Relaxed point defects in SnC2O4 (C2/c)

Each is one defect in a periodic cell, named by the atoms that it adds and removes. Nearby atoms may have rearranged, and its site needn't be the most stable one. Unless it was free, the lattice is the bulk crystal's, which may come from another functional.

O in place of one Sn atom (C16O33Sn7, charge -2), loosely relaxed in r2SCAN+rVV10:
56
Lattice="-4.7084 -5.4226 6.6722 4.7084 -5.4226 -6.6722 10.2605 0 0.0788" pbc="T T T"
O 5.822 -5.986 -4.737
O 10.884 -5.994 -4.675
C 5.668 -6.735 -3.77
O 3.306 -6.356 -3.688
O 8.374 -3.722 -3.596
C 10.765 -3.598 -3.395
O 6.637 -7.35 -3.159
C 4.258 -7.037 -3.199
C 9.41 -4.274 -3.09
O 11.814 -4.102 -2.914
O 4.165 -7.91 -2.301
O 9.394 -5.262 -2.341
Sn 11.783 -6.184 -2.175
O 4.33 -2.613 -2.174
Sn 6.432 -9.017 -1.514
O 8.555 -7.927 -1.355
O 3.461 -5.289 -1.205
Sn 6.251 -3.2 -1.197
O 0.949 -9.776 -0.434
C 8.533 -7.158 -0.369
O 6.116 -7.202 -0.31
O 0.976 -4.668 -0.328
C 3.351 -4.425 -0.312
C 3.333 -9.768 -0.211
O 8.605 -1.752 -0.006
O 5.751 -1.481 0
C 7.168 -6.658 0.143
C 1.928 -9.264 0.178
O 9.545 -6.688 0.232
C 1.944 -4.06 0.187
O 4.316 -3.793 0.225
O 8.449 -10.392 0.296
O 4.334 -9.197 0.329
C 7.968 -0.769 0.372
O 7.373 -9.431 0.545
O 7.166 -5.694 0.944
C 6.531 -0.904 0.865
O 1.862 -8.361 1.043
O 1.851 -3.179 1.084
Sn -0.954 -4.969 1.505
Sn 3.917 -7.464 1.691
Sn 3.705 -2.16 1.929
O 1.103 -5.79 2.266
O 6.13 -3.182 2.258
O 6.004 -7.943 2.627
O -1.339 -6.644 3.036
O 3.702 -4.087 3.07
C 6.11 -4.097 3.09
C 1.046 -6.622 3.197
C 4.742 -4.625 3.547
C -0.336 -7.147 3.604
O 7.136 -4.667 3.597
O 2.041 -7.077 3.836
O 4.739 -5.599 4.338
Sn -3.412 -6.181 5.077
O -1.301 -5.277 5.63

O in place of one Sn atom (C16O33Sn7, charge -1, atomic moments summing to 0.8 μB), loosely relaxed in r2SCAN+rVV10:
56
Lattice="-4.7084 -5.4226 6.6722 4.7084 -5.4226 -6.6722 10.2605 0 0.0788" pbc="T T T"
O 10.958 -6.087 -4.736
O 5.823 -5.876 -4.675
C 5.709 -6.672 -3.756
O 3.322 -6.526 -3.657
O 8.4 -3.734 -3.611
C 10.797 -3.643 -3.456
C 4.33 -7.104 -3.21
O 6.725 -7.234 -3.149
C 9.437 -4.298 -3.126
O 11.841 -4.17 -2.983
O 9.424 -5.299 -2.386
O 4.332 -8.023 -2.319
O 4.292 -2.646 -2.218
Sn 11.685 -6.187 -2.094
Sn 6.418 -8.731 -1.625
Sn 6.195 -3.327 -1.323
O 8.512 -7.892 -1.243
O 3.426 -5.334 -1.207
O 0.959 -9.794 -0.387
O 6.091 -7.055 -0.33
C 8.504 -7.077 -0.291
O 0.955 -4.648 -0.344
C 3.33 -4.468 -0.316
C 3.35 -9.742 -0.229
O 5.873 -1.63 -0.037
O 8.84 -1.667 0.107
O 8.344 -10.321 0.193
C 1.944 -9.258 0.195
C 7.141 -6.538 0.176
C 1.936 -4.072 0.191
O 4.318 -3.862 0.214
O 7.101 -9.583 0.291
O 4.348 -9.124 0.266
O 9.521 -6.623 0.299
C 8.05 -0.776 0.35
C 6.621 -1.01 0.817
O 1.881 -8.344 1.049
O 7.131 -5.59 0.982
O 1.873 -3.206 1.099
Sn -0.973 -4.878 1.587
Sn 3.931 -7.434 1.709
Sn 3.867 -2.209 1.847
O 1.074 -5.723 2.336
O 6.032 -3.228 2.284
O 6.047 -8 2.548
O -1.369 -6.618 3.048
C 6.036 -4.129 3.138
C 1.018 -6.612 3.213
O 3.639 -4.046 3.217
C -0.368 -7.147 3.591
O 7.075 -4.68 3.623
C 4.679 -4.639 3.643
O 2.008 -7.112 3.826
O 4.691 -5.622 4.415
Sn -3.443 -6.195 5.123
O -1.284 -5.261 5.625

O in place of one Sn atom (C16O33Sn7, charge -5, atomic moments summing to 2 μB), loosely relaxed in r2SCAN+rVV10:
56
Lattice="-4.7084 -5.4226 6.6722 4.7084 -5.4226 -6.6722 10.2605 0 0.0788" pbc="T T T"
O 10.887 -6.019 -4.783
O 8.418 -3.868 -3.8
O 3.213 -6.467 -3.643
C 10.78 -3.645 -3.432
O 5.523 -4.993 -3.329
C 5.564 -6.246 -3.2
C 9.427 -4.33 -3.18
C 4.221 -7.003 -3.129
O 6.603 -6.947 -3.058
O 11.807 -4.154 -2.895
O 4.232 -8.107 -2.508
O 9.38 -5.25 -2.339
O 4.296 -2.652 -2.232
Sn 1.401 -6.127 -1.973
Sn 6.173 -3.475 -1.598
Sn 6.314 -8.991 -1.542
O 8.558 -7.909 -1.352
O 3.334 -5.502 -1.045
O 6.105 -7.134 -0.377
C 8.525 -7.144 -0.368
O 1.039 -10.137 -0.251
C 3.364 -9.827 -0.274
O 0.889 -4.599 -0.326
C 3.23 -4.483 -0.246
O 5.873 -1.598 -0.088
C 2.063 -9.428 0.138
O 4.414 -9.124 0.116
C 7.158 -6.63 0.13
C 1.953 -3.995 0.142
O 8.807 -1.618 0.118
O 9.539 -6.685 0.245
O 4.316 -3.888 0.206
O 8.402 -10.287 0.274
C 8.024 -0.713 0.361
O 7.27 -9.392 0.494
C 6.57 -0.953 0.769
O 1.908 -8.363 0.87
O 7.156 -5.705 0.963
O 1.851 -2.987 0.957
Sn 3.798 -7.495 1.556
Sn -0.836 -4.937 1.561
Sn 3.904 -2.298 1.672
O 1.107 -5.775 2.227
O 6.111 -3.201 2.263
O 6.041 -8 2.592
O -1.36 -6.56 3.04
O 3.713 -4.142 2.988
C 0.985 -6.722 3.106
C 6.1 -4.102 3.122
C -0.3 -7.146 3.53
C 4.734 -4.683 3.517
O 2.046 -7.317 3.608
O 7.135 -4.58 3.68
O 4.729 -5.654 4.297
Sn -3.165 -6.287 5.016
O -1.197 -5.436 5.619
